Relaxed structures: Pmc21 AlGaN2(100) [wurtzite (11-20)] on Pbcn CaNb2O6(010)

3 cells of AlGaN2(100) on 1 of CaNb2O6(010), with [010] along [001]; the film is strained by −1.8% and −4.2% in the plane and +2.4% along its normal. The learned potential PET-MAD placed the film on the substrate, for up to three pairs of terminations. DFT then relaxed up to 6 Å on each side of the interface, with the rest of the substrate held and the rest of the film rigid, and the same atoms of each slab alone.

The interface (36 Al, 14 Ca, 36 Ga, 72 N, 28 Nb and 84 O atoms), relaxed in r2SCAN+rVV10:
270
Lattice="5.2063 0 0 0 14.9812 0 0 0 51.2" pbc="T T F"
O 0.32 1.59 6.565
O 2.274 13.392 6.567
O 4.796 6.008 6.811
O 3.007 8.973 6.807
O 2.954 3.638 7.005
O 4.852 11.348 7.004
Nb 1.454 2.492 7.59
Ca 1.3 7.485 7.575
Nb 1.143 12.488 7.595
Ca 3.902 14.978 7.769
Nb 4.035 4.93 7.992
Nb 3.771 10.048 7.989
O 0.427 3.802 8.509
O 2.174 11.177 8.509
O 2.224 1.213 8.602
O 0.377 13.768 8.608
O 2.556 5.975 8.658
O 0.049 9.008 8.651
O 5.184 6.03 9.502
O 2.627 8.95 9.499
O 4.765 1.37 9.63
O 3.041 13.609 9.627
O 3.139 3.835 9.902
O 4.67 11.148 9.902
Nb 1.456 5.067 10.21
Nb 1.146 9.915 10.207
Ca 1.302 -0.001 10.412
Ca 3.904 7.488 10.727
Nb 4.148 2.488 10.884
Nb 3.663 12.495 10.883
O 0.608 3.67 11.241
O 1.998 11.311 11.239
O 2.091 6.205 11.426
O 0.514 8.775 11.423
O 2.679 1.481 11.592
O 5.131 13.501 11.593
O 0.059 1.481 12.369
O 2.544 13.5 12.369
O 4.716 6.162 12.521
O 3.093 8.819 12.521
O 3.25 3.636 12.771
O 4.56 11.345 12.771
Nb 1.562 2.472 13.054
Nb 1.041 12.509 13.054
Ca 1.302 7.491 13.267
Ca 3.905 0 13.56
Nb 4.165 5.018 13.774
Nb 3.644 9.963 13.774
O 0.647 3.854 14.057
O 1.956 11.127 14.057
O 2.113 1.329 14.306
O 0.49 13.652 14.306
O 2.663 6.01 14.458
O 5.147 8.972 14.458
O 0.059 6.01 15.238
O 2.544 8.972 15.238
O 4.716 1.329 15.39
O 3.093 13.652 15.39
O 3.25 3.854 15.639
O 4.56 11.127 15.639
Nb 1.562 5.018 15.922
Nb 1.041 9.963 15.922
Ca 1.302 0 16.135
Ca 3.905 7.491 16.429
Nb 4.165 2.472 16.642
Nb 3.644 12.509 16.642
O 0.647 3.636 16.925
O 1.956 11.345 16.925
O 2.113 6.162 17.175
O 0.49 8.819 17.175
O 2.663 1.481 17.327
O 5.147 13.5 17.327
O 0.059 1.481 18.106
O 2.544 13.5 18.106
O 4.716 6.162 18.258
O 3.093 8.819 18.258
O 3.25 3.636 18.507
O 4.56 11.345 18.507
Nb 1.562 2.472 18.79
Nb 1.041 12.509 18.79
Ca 1.302 7.491 19.003
Ca 3.905 0 19.297
Nb 4.165 5.018 19.51
Nb 3.644 9.963 19.51
O 0.647 3.854 19.793
O 1.956 11.127 19.793
O 2.113 1.329 20.043
O 0.49 13.652 20.043
O 2.663 6.01 20.195
O 5.147 8.972 20.195
O 0.063 5.998 20.964
O 2.512 8.98 20.968
O 4.709 1.328 21.077
O 3.147 13.7 21.23
O 3.205 3.827 21.335
O 4.607 11.163 21.332
Nb 1.54 4.967 21.66
Nb 1.062 9.999 21.697
Ca 1.282 0.018 21.868
Ca 3.905 7.491 22.07
Nb 4.101 2.424 22.355
Nb 3.749 12.512 22.417
O 2.034 11.345 22.688
O 0.526 3.743 22.793
O 2.147 6.173 22.813
O 0.384 8.894 22.949
O 2.684 1.381 23.1
O 0.043 13.476 23.155
O 0.099 1.522 23.706
O 3 8.826 23.816
O 4.669 6.216 24.007
O 2.619 13.4 23.97
O 3.039 3.53 24.067
O 4.766 11.23 24.071
Ca 1.4 7.474 24.614
Nb 1.49 2.494 24.706
Ca 4.074 14.975 24.702
Nb 1.224 12.408 24.76
Nb 3.965 4.964 25.04
Nb 3.983 9.8 24.964
O 2.093 5.503 25.407
O 1.88 10.704 25.412
O 1.739 0.859 25.523
O 5.107 3.357 25.654
O 5.048 13.182 25.741
O 4.935 8.404 25.764
N 2.372 3.196 26.84
N 2.258 13.177 26.793
N 2.336 8.216 26.94
N 3.968 10.679 26.943
Al 2.311 0.062 27.033
N 4.035 0.708 26.971
Al 4.103 2.52 27.013
N 4.103 5.689 26.965
Al 3.983 12.54 27.009
Al 2.282 5.038 27.096
Al 4.036 7.571 27.071
Al 2.213 10.038 27.088
Ga 4.858 0.063 28.538
Ga 1.511 2.545 28.501
Ga 1.48 7.593 28.539
Ga 1.425 12.589 28.494
N 1.488 0.617 28.59
N 4.883 3.128 28.593
Ga 4.906 5.043 28.604
N 1.508 5.646 28.619
N 4.852 8.116 28.636
Ga 4.822 10.048 28.564
N 1.43 10.65 28.612
N 4.792 13.106 28.59
N 2.271 13.183 30.148
Al 2.288 0.067 30.188
N 4.032 0.692 30.183
Al 4.061 2.549 30.184
N 2.317 3.192 30.151
Al 2.304 5.056 30.209
N 4.038 5.694 30.187
Al 4.038 7.563 30.212
N 2.298 8.2 30.187
Al 2.26 10.066 30.199
N 4 10.688 30.183
Al 4.017 12.553 30.188
Ga 4.87 0.058 31.787
N 1.496 0.626 31.789
Ga 1.46 2.556 31.775
N 4.834 3.119 31.792
Ga 4.879 5.048 31.798
N 1.499 5.622 31.792
Ga 1.448 7.558 31.788
N 4.827 8.117 31.805
Ga 4.86 10.05 31.786
N 1.48 10.622 31.798
Ga 1.44 12.554 31.778
N 4.813 13.108 31.791
Al 2.279 0.073 33.396
N 4.026 0.69 33.395
Al 4.031 2.559 33.396
N 2.294 3.2 33.397
Al 2.279 5.066 33.396
N 4.026 5.684 33.395
Al 4.031 7.552 33.396
N 2.294 8.194 33.397
Al 2.279 10.06 33.396
N 4.026 10.678 33.395
Al 4.031 12.546 33.396
N 2.294 13.188 33.397
Ga 4.868 0.059 35.004
N 1.487 0.636 35.004
Ga 1.441 2.567 35.005
N 4.817 3.118 35.004
Ga 4.868 5.052 35.004
N 1.487 5.63 35.004
Ga 1.441 7.561 35.005
N 4.817 8.111 35.004
Ga 4.868 10.046 35.004
N 1.487 10.623 35.004
Ga 1.441 12.555 35.005
N 4.817 13.105 35.004
Al 2.279 0.073 36.611
N 4.026 0.69 36.611
Al 4.031 2.559 36.612
N 2.294 3.2 36.612
Al 2.279 5.066 36.611
N 4.026 5.684 36.611
Al 4.031 7.552 36.612
N 2.294 8.194 36.612
Al 2.279 10.06 36.611
N 4.026 10.678 36.611
Al 4.031 12.546 36.612
N 2.294 13.188 36.612
Ga 4.868 0.059 38.219
N 1.487 0.636 38.219
Ga 1.441 2.567 38.22
N 4.817 3.118 38.22
Ga 4.868 5.052 38.219
N 1.487 5.63 38.219
Ga 1.441 7.561 38.22
N 4.817 8.111 38.22
Ga 4.868 10.046 38.219
N 1.487 10.623 38.219
Ga 1.441 12.555 38.22
N 4.817 13.105 38.22
Al 2.28 0.068 39.821
N 4.02 0.695 39.821
Al 4.027 2.561 39.823
N 2.288 3.196 39.823
Al 2.28 5.062 39.821
N 4.02 5.689 39.821
Al 4.027 7.554 39.823
N 2.288 8.19 39.823
Al 2.28 10.056 39.821
N 4.02 10.682 39.821
Al 4.027 12.548 39.823
N 2.288 13.184 39.823
Ga 4.874 0.06 41.411
N 1.5 0.625 41.435
Ga 1.431 2.558 41.412
N 4.806 3.12 41.435
Ga 4.874 5.054 41.411
N 1.5 5.618 41.435
Ga 1.431 7.552 41.412
N 4.806 8.114 41.435
Ga 4.874 10.048 41.411
N 1.5 10.612 41.435
Ga 1.431 12.546 41.412
N 4.806 13.107 41.435
N 4.026 0.701 43.036
N 2.28 3.199 43.036
N 4.026 5.695 43.036
N 2.28 8.193 43.036
N 4.026 10.688 43.036
N 2.28 13.186 43.036
Al 2.299 0.066 43.062
Al 4.009 2.563 43.063
Al 2.299 5.06 43.062
Al 4.009 7.557 43.063
Al 2.299 10.054 43.062
Al 4.009 12.551 43.063
Ga 1.285 2.437 44.465
Ga 5.021 4.932 44.465
Ga 1.285 7.431 44.465
Ga 5.021 9.926 44.465
Ga 1.285 12.424 44.465
Ga 5.021 14.919 44.465
N 1.516 0.634 44.647
N 4.788 3.129 44.648
N 1.516 5.628 44.647
N 4.788 8.123 44.648
N 1.516 10.621 44.647
N 4.788 13.117 44.648

The strained slab of Pmc21 AlGaN2(100) [wurtzite (11-20)] alone (36 Al, 36 Ga and 72 N atoms), relaxed in r2SCAN+rVV10:
144
Lattice="5.2063 0 0 0 14.9812 0 0 0 30.72" pbc="T T F"
N 4.059 0.719 6.49
N 2.259 3.216 6.491
N 4.059 5.713 6.49
N 2.259 8.209 6.491
N 4.059 10.706 6.49
N 2.259 13.203 6.491
Al 3.879 2.477 6.71
Al 2.44 4.974 6.71
Al 3.878 7.471 6.71
Al 2.44 9.968 6.71
Al 3.879 12.464 6.71
Al 2.44 14.961 6.71
Ga 4.885 0.087 8.098
Ga 1.434 2.584 8.099
Ga 4.885 5.08 8.098
Ga 1.434 7.578 8.099
Ga 4.885 10.074 8.098
Ga 1.434 12.571 8.099
N 1.5 0.649 8.153
N 4.818 3.146 8.154
N 1.5 5.643 8.153
N 4.818 8.14 8.154
N 1.5 10.637 8.153
N 4.819 13.134 8.154
N 4.036 0.709 9.745
N 2.283 3.207 9.746
N 4.035 5.703 9.745
N 2.283 8.201 9.746
N 4.036 10.697 9.745
N 2.283 13.195 9.746
Al 2.291 0.08 9.767
Al 4.028 2.576 9.768
Al 2.291 5.074 9.767
Al 4.027 7.57 9.768
Al 2.291 10.067 9.767
Al 4.028 12.563 9.768
Ga 4.872 0.073 11.355
N 1.495 0.642 11.362
Ga 1.447 2.574 11.358
N 4.823 3.135 11.364
Ga 4.872 5.067 11.355
N 1.495 5.636 11.362
Ga 1.447 7.568 11.358
N 4.823 8.129 11.364
Ga 4.872 10.06 11.355
N 1.495 10.63 11.362
Ga 1.447 12.562 11.358
N 4.823 13.123 11.364
Al 2.281 0.086 12.966
N 4.028 0.703 12.965
Al 4.033 2.572 12.966
N 2.296 3.214 12.966
Al 2.281 5.079 12.966
N 4.028 5.697 12.965
Al 4.033 7.566 12.966
N 2.296 8.207 12.966
Al 2.281 10.073 12.966
N 4.028 10.691 12.965
Al 4.033 12.559 12.966
N 2.296 13.201 12.966
Ga 4.87 0.072 14.574
N 1.489 0.649 14.574
Ga 1.443 2.58 14.575
N 4.819 3.131 14.574
Ga 4.87 5.065 14.574
N 1.489 5.643 14.574
Ga 1.443 7.574 14.575
N 4.819 8.124 14.574
Ga 4.87 10.059 14.574
N 1.489 10.636 14.574
Ga 1.443 12.568 14.575
N 4.819 13.118 14.574
Al 2.281 0.086 16.181
N 4.028 0.703 16.181
Al 4.033 2.572 16.182
N 2.296 3.214 16.182
Al 2.281 5.079 16.181
N 4.028 5.697 16.181
Al 4.033 7.566 16.182
N 2.296 8.207 16.182
Al 2.281 10.073 16.181
N 4.028 10.691 16.181
Al 4.033 12.559 16.182
N 2.296 13.201 16.182
Ga 4.87 0.072 17.789
N 1.489 0.649 17.789
Ga 1.443 2.58 17.79
N 4.819 3.131 17.79
Ga 4.87 5.065 17.789
N 1.489 5.643 17.789
Ga 1.443 7.574 17.79
N 4.819 8.124 17.79
Ga 4.87 10.059 17.789
N 1.489 10.636 17.789
Ga 1.443 12.568 17.79
N 4.819 13.118 17.79
Al 2.281 0.082 19.391
N 4.022 0.708 19.39
Al 4.029 2.574 19.393
N 2.289 3.209 19.393
Al 2.281 5.075 19.391
N 4.022 5.702 19.39
Al 4.029 7.567 19.393
N 2.289 8.203 19.393
Al 2.281 10.069 19.391
N 4.022 10.696 19.39
Al 4.029 12.561 19.393
N 2.289 13.197 19.393
Ga 4.876 0.073 20.981
N 1.502 0.638 21.005
Ga 1.433 2.571 20.982
N 4.807 3.133 21.005
Ga 4.876 5.067 20.981
N 1.502 5.632 21.005
Ga 1.433 7.565 20.982
N 4.807 8.127 21.005
Ga 4.876 10.061 20.981
N 1.502 10.625 21.005
Ga 1.433 12.559 20.982
N 4.807 13.12 21.005
Al 2.301 0.08 22.632
N 4.028 0.714 22.605
Al 4.01 2.576 22.633
N 2.282 3.212 22.606
Al 2.301 5.073 22.632
N 4.028 5.708 22.605
Al 4.01 7.57 22.633
N 2.282 8.206 22.606
Al 2.301 10.067 22.632
N 4.028 10.701 22.605
Al 4.01 12.564 22.633
N 2.282 13.2 22.606
Ga 1.287 2.45 24.035
Ga 5.023 4.945 24.035
Ga 1.287 7.444 24.035
Ga 5.023 9.939 24.035
Ga 1.287 12.437 24.035
Ga 5.023 14.933 24.035
N 1.518 0.647 24.217
N 4.79 3.142 24.218
N 1.518 5.641 24.217
N 4.79 8.136 24.218
N 1.518 10.634 24.217
N 4.79 13.13 24.218

The interface (36 Al, 14 Ca, 36 Ga, 72 N, 28 Nb and 84 O atoms), relaxed in r2SCAN+rVV10:
270
Lattice="5.2063 0 0 0 14.9812 0 0 0 51.2" pbc="T T F"
O 0.32 1.59 6.501
O 2.274 13.392 6.503
O 4.796 6.008 6.747
O 3.007 8.973 6.743
O 2.954 3.638 6.941
O 4.852 11.348 6.94
Nb 1.454 2.492 7.526
Ca 1.3 7.485 7.511
Nb 1.143 12.488 7.531
Ca 3.902 14.978 7.705
Nb 4.035 4.93 7.928
Nb 3.771 10.048 7.925
O 0.427 3.802 8.445
O 2.174 11.177 8.445
O 2.224 1.213 8.539
O 0.377 13.768 8.544
O 2.556 5.975 8.594
O 0.049 9.008 8.588
O 5.184 6.03 9.438
O 2.627 8.95 9.436
O 4.765 1.37 9.566
O 3.041 13.609 9.563
O 3.139 3.835 9.838
O 4.67 11.148 9.838
Nb 1.456 5.067 10.147
Nb 1.146 9.915 10.143
Ca 1.302 -0.001 10.348
Ca 3.904 7.488 10.664
Nb 4.148 2.488 10.82
Nb 3.663 12.495 10.819
O 0.608 3.67 11.178
O 1.998 11.311 11.175
O 2.091 6.205 11.362
O 0.514 8.775 11.359
O 2.679 1.481 11.529
O 5.131 13.501 11.53
O 0.059 1.481 12.306
O 2.544 13.5 12.306
O 4.716 6.162 12.457
O 3.093 8.819 12.457
O 3.25 3.636 12.707
O 4.56 11.345 12.707
Nb 1.562 2.472 12.99
Nb 1.041 12.509 12.99
Ca 1.302 7.491 13.203
Ca 3.905 0 13.497
Nb 4.165 5.018 13.71
Nb 3.644 9.963 13.71
O 0.647 3.854 13.993
O 1.956 11.127 13.993
O 2.113 1.329 14.243
O 0.49 13.652 14.243
O 2.663 6.01 14.395
O 5.147 8.972 14.395
O 0.059 6.01 15.174
O 2.544 8.972 15.174
O 4.716 1.329 15.326
O 3.093 13.652 15.326
O 3.25 3.854 15.575
O 4.56 11.127 15.575
Nb 1.562 5.018 15.858
Nb 1.041 9.963 15.858
Ca 1.302 0 16.072
Ca 3.905 7.491 16.365
Nb 4.165 2.472 16.578
Nb 3.644 12.509 16.578
O 0.647 3.636 16.861
O 1.956 11.345 16.861
O 2.113 6.162 17.111
O 0.49 8.819 17.111
O 2.663 1.481 17.263
O 5.147 13.5 17.263
O 0.059 1.481 18.042
O 2.544 13.5 18.042
O 4.716 6.162 18.194
O 3.093 8.819 18.194
O 3.25 3.636 18.444
O 4.56 11.345 18.444
Nb 1.562 2.472 18.727
Nb 1.041 12.509 18.727
Ca 1.302 7.491 18.94
Ca 3.905 0 19.233
Nb 4.165 5.018 19.447
Nb 3.644 9.963 19.447
O 0.647 3.854 19.73
O 1.956 11.127 19.73
O 2.113 1.329 19.979
O 0.49 13.652 19.979
O 2.663 6.01 20.131
O 5.147 8.972 20.131
O 0.061 5.995 20.909
O 2.526 8.982 20.908
O 4.71 1.333 21.011
O 3.139 13.701 21.177
O 3.217 3.836 21.286
O 4.6 11.164 21.277
Nb 1.542 4.97 21.597
Nb 1.063 9.992 21.62
Ca 1.269 0.021 21.803
Ca 3.903 7.482 22.023
Nb 4.105 2.425 22.292
Nb 3.738 12.508 22.356
O 2.028 11.347 22.636
O 0.565 3.707 22.716
O 2.144 6.164 22.766
O 0.422 8.851 22.841
O 2.675 1.395 23.008
O 0.042 13.458 23.089
O 0.092 1.495 23.651
O 3.02 8.805 23.786
O 2.622 13.394 23.942
O 4.683 6.194 23.972
O 4.784 11.196 24.023
O 3.062 3.516 24.067
Nb 1.478 2.489 24.62
Ca 1.379 7.481 24.561
Ca 4.044 0.009 24.689
Nb 1.206 12.396 24.672
Nb 3.921 9.839 24.95
Nb 3.967 4.978 25.039
O 1.956 10.735 25.346
O 1.807 0.886 25.445
O 2.139 5.551 25.373
O 5.167 3.402 25.565
O 4.937 8.468 25.692
O 5.073 13.203 25.661
N 2.323 3.153 26.928
N 2.205 13.137 26.883
N 4.125 0.657 27.021
Ga 4.114 2.518 27.047
N 4.187 5.65 27.005
N 2.255 8.153 27.005
N 4.035 10.637 27.012
Ga 2.318 0.055 27.079
Ga 4.041 7.57 27.094
Ga 3.99 12.544 27.052
Ga 2.267 5.033 27.154
Ga 2.204 10.027 27.151
Al 1.502 2.581 28.549
Al 1.423 12.617 28.542
Al 4.899 0.096 28.585
N 1.433 0.726 28.618
N 4.972 3.235 28.607
Al 4.931 5.085 28.624
Al 1.462 7.615 28.592
Al 4.849 10.085 28.605
N 1.364 10.755 28.644
N 4.884 13.213 28.613
N 1.446 5.751 28.658
N 4.926 8.225 28.65
Ga 2.293 0.095 30.219
N 4.124 0.657 30.218
Ga 4.099 2.582 30.206
N 2.263 3.148 30.193
Ga 2.305 5.076 30.247
N 4.125 5.656 30.218
Ga 4.064 7.592 30.236
N 2.236 8.159 30.224
Ga 2.258 10.091 30.233
N 4.084 10.649 30.223
Ga 4.054 12.583 30.218
N 2.22 13.145 30.186
Al 4.906 0.106 31.822
N 1.444 0.732 31.822
Al 1.461 2.594 31.809
N 4.925 3.233 31.82
Al 4.911 5.096 31.827
N 1.444 5.729 31.827
Al 1.446 7.596 31.823
N 4.914 8.231 31.832
Al 4.893 10.097 31.823
N 1.426 10.729 31.831
Al 1.442 12.594 31.81
N 4.905 13.223 31.822
Ga 2.287 0.092 33.428
N 4.113 0.67 33.428
Ga 4.067 2.601 33.428
N 2.236 3.152 33.428
Ga 2.287 5.086 33.428
N 4.113 5.663 33.428
Ga 4.067 7.595 33.428
N 2.236 8.145 33.428
Ga 2.287 10.08 33.428
N 4.113 10.657 33.428
Ga 4.067 12.589 33.428
N 2.236 13.139 33.428
Al 4.905 0.107 35.035
N 1.445 0.724 35.035
Al 1.451 2.593 35.036
N 4.92 3.234 35.036
Al 4.905 5.1 35.035
N 1.445 5.718 35.035
Al 1.451 7.586 35.036
N 4.92 8.228 35.036
Al 4.905 10.094 35.035
N 1.445 10.712 35.035
Al 1.451 12.58 35.036
N 4.92 13.222 35.036
Ga 2.287 0.092 36.643
N 4.113 0.67 36.643
Ga 4.067 2.601 36.644
N 2.236 3.152 36.644
Ga 2.287 5.086 36.643
N 4.113 5.663 36.643
Ga 4.067 7.595 36.644
N 2.236 8.145 36.644
Ga 2.287 10.08 36.643
N 4.113 10.657 36.643
Ga 4.067 12.589 36.644
N 2.236 13.139 36.644
Al 4.905 0.107 38.251
N 1.445 0.724 38.251
Al 1.451 2.593 38.252
N 4.92 3.234 38.252
Al 4.905 5.1 38.251
N 1.445 5.718 38.251
Al 1.451 7.586 38.252
N 4.92 8.228 38.252
Al 4.905 10.094 38.251
N 1.445 10.712 38.251
Al 1.451 12.58 38.252
N 4.92 13.222 38.252
Ga 2.292 0.097 39.858
N 4.118 0.666 39.853
Ga 4.067 2.598 39.856
N 2.24 3.159 39.852
Ga 2.292 5.091 39.858
N 4.118 5.66 39.853
Ga 4.067 7.592 39.856
N 2.24 8.153 39.852
Ga 2.292 10.085 39.858
N 4.118 10.654 39.853
Ga 4.067 12.585 39.856
N 2.24 13.146 39.852
Al 4.914 0.098 41.443
Al 1.446 2.594 41.443
Al 4.914 5.092 41.443
Al 1.446 7.588 41.443
Al 4.914 10.086 41.443
Al 1.446 12.582 41.443
N 1.451 0.727 41.468
N 4.908 3.224 41.468
N 1.451 5.72 41.468
N 4.908 8.218 41.468
N 1.451 10.714 41.468
N 4.908 13.212 41.468
Ga 2.299 0.107 43.112
N 4.116 0.672 43.055
Ga 4.059 2.604 43.11
N 2.241 3.168 43.056
Ga 2.299 5.1 43.112
N 4.116 5.666 43.055
Ga 4.059 7.598 43.11
N 2.241 8.162 43.056
Ga 2.299 10.094 43.112
N 4.116 10.659 43.055
Ga 4.059 12.591 43.11
N 2.241 13.155 43.056
Al 5.061 0.005 44.488
Al 1.297 2.5 44.488
Al 5.061 4.999 44.488
Al 1.297 7.494 44.488
Al 5.061 9.992 44.488
Al 1.297 12.488 44.488
N 1.471 0.744 44.714
N 4.888 3.241 44.711
N 1.471 5.737 44.714
N 4.888 8.235 44.711
N 1.471 10.731 44.714
N 4.888 13.229 44.711

The strained slab of Pmc21 AlGaN2(100) [wurtzite (11-20)] alone (36 Al, 36 Ga and 72 N atoms), relaxed in r2SCAN+rVV10:
144
Lattice="5.2063 0 0 0 14.9812 0 0 0 30.72" pbc="T T F"
N 4.138 0.692 6.499
N 2.224 3.188 6.499
N 4.138 5.685 6.5
N 2.224 8.182 6.499
N 4.138 10.679 6.5
N 2.224 13.176 6.499
Ga 2.432 0.004 6.663
Ga 3.93 2.501 6.663
Ga 2.432 4.998 6.663
Ga 3.93 7.495 6.663
Ga 2.432 9.992 6.663
Ga 3.93 12.488 6.663
Al 4.924 0.125 8.081
N 1.447 0.761 8.111
Al 1.438 2.621 8.081
N 4.915 3.258 8.111
Al 4.924 5.118 8.081
N 1.447 5.755 8.111
Al 1.438 7.615 8.081
N 4.915 8.252 8.111
Al 4.924 10.112 8.081
N 1.447 10.749 8.111
Al 1.438 12.609 8.081
N 4.915 13.246 8.111
Ga 2.297 0.112 9.728
N 4.129 0.678 9.716
Ga 4.064 2.609 9.729
N 2.233 3.174 9.717
Ga 2.297 5.105 9.728
N 4.129 5.671 9.716
Ga 4.064 7.603 9.729
N 2.233 8.167 9.717
Ga 2.297 10.099 9.728
N 4.129 10.665 9.717
Ga 4.064 12.597 9.729
N 2.233 13.161 9.717
Al 4.911 0.124 11.324
N 1.447 0.752 11.327
Al 1.451 2.617 11.323
N 4.917 3.253 11.326
Al 4.911 5.118 11.324
N 1.447 5.746 11.327
Al 1.451 7.61 11.323
N 4.917 8.247 11.326
Al 4.911 10.111 11.324
N 1.447 10.74 11.327
Al 1.451 12.604 11.323
N 4.917 13.24 11.326
Ga 2.292 0.111 12.93
N 4.118 0.688 12.93
Ga 4.072 2.62 12.931
N 2.242 3.17 12.931
Ga 2.292 5.105 12.93
N 4.118 5.682 12.93
Ga 4.072 7.614 12.931
N 2.242 8.164 12.931
Ga 2.292 10.098 12.93
N 4.118 10.676 12.93
Ga 4.072 12.607 12.931
N 2.242 13.158 12.931
Al 4.91 0.125 14.538
N 1.451 0.743 14.538
Al 1.456 2.611 14.538
N 4.925 3.253 14.539
Al 4.91 5.119 14.538
N 1.451 5.736 14.538
Al 1.456 7.605 14.538
N 4.925 8.247 14.539
Al 4.91 10.113 14.538
N 1.451 10.73 14.538
Al 1.456 12.599 14.538
N 4.925 13.24 14.539
Ga 2.292 0.111 16.146
N 4.118 0.688 16.146
Ga 4.072 2.62 16.147
N 2.242 3.17 16.146
Ga 2.292 5.105 16.146
N 4.118 5.682 16.146
Ga 4.072 7.614 16.147
N 2.242 8.164 16.146
Ga 2.292 10.098 16.146
N 4.118 10.676 16.146
Ga 4.072 12.607 16.147
N 2.242 13.158 16.146
Al 4.91 0.125 17.754
N 1.451 0.743 17.753
Al 1.456 2.611 17.754
N 4.925 3.253 17.755
Al 4.91 5.119 17.754
N 1.451 5.736 17.753
Al 1.456 7.605 17.754
N 4.925 8.247 17.755
Al 4.91 10.113 17.754
N 1.451 10.73 17.753
Al 1.456 12.599 17.754
N 4.925 13.24 17.755
Ga 2.297 0.116 19.36
N 4.123 0.685 19.356
Ga 4.073 2.617 19.359
N 2.246 3.177 19.355
Ga 2.297 5.109 19.36
N 4.123 5.678 19.356
Ga 4.073 7.61 19.359
N 2.246 8.171 19.355
Ga 2.297 10.103 19.36
N 4.123 10.672 19.356
Ga 4.073 12.604 19.359
N 2.246 13.165 19.355
Al 4.92 0.117 20.946
Al 1.451 2.613 20.945
Al 4.92 5.11 20.946
Al 1.451 7.607 20.945
Al 4.92 10.104 20.946
Al 1.451 12.6 20.945
N 1.456 0.745 20.971
N 4.913 3.243 20.97
N 1.456 5.739 20.971
N 4.913 8.237 20.97
N 1.456 10.733 20.971
N 4.913 13.23 20.97
Ga 2.304 0.125 22.615
N 4.121 0.69 22.558
Ga 4.064 2.623 22.613
N 2.247 3.186 22.559
Ga 2.304 5.119 22.615
N 4.121 5.684 22.558
Ga 4.064 7.616 22.613
N 2.247 8.18 22.559
Ga 2.304 10.113 22.615
N 4.121 10.678 22.558
Ga 4.064 12.61 22.613
N 2.247 13.174 22.559
Al 5.066 0.024 23.99
Al 1.302 2.519 23.991
Al 5.066 5.017 23.99
Al 1.302 7.513 23.991
Al 5.066 10.011 23.99
Al 1.302 12.506 23.991
N 1.476 0.762 24.216
N 4.894 3.26 24.214
N 1.476 5.756 24.216
N 4.894 8.254 24.214
N 1.476 10.75 24.216
N 4.894 13.247 24.214
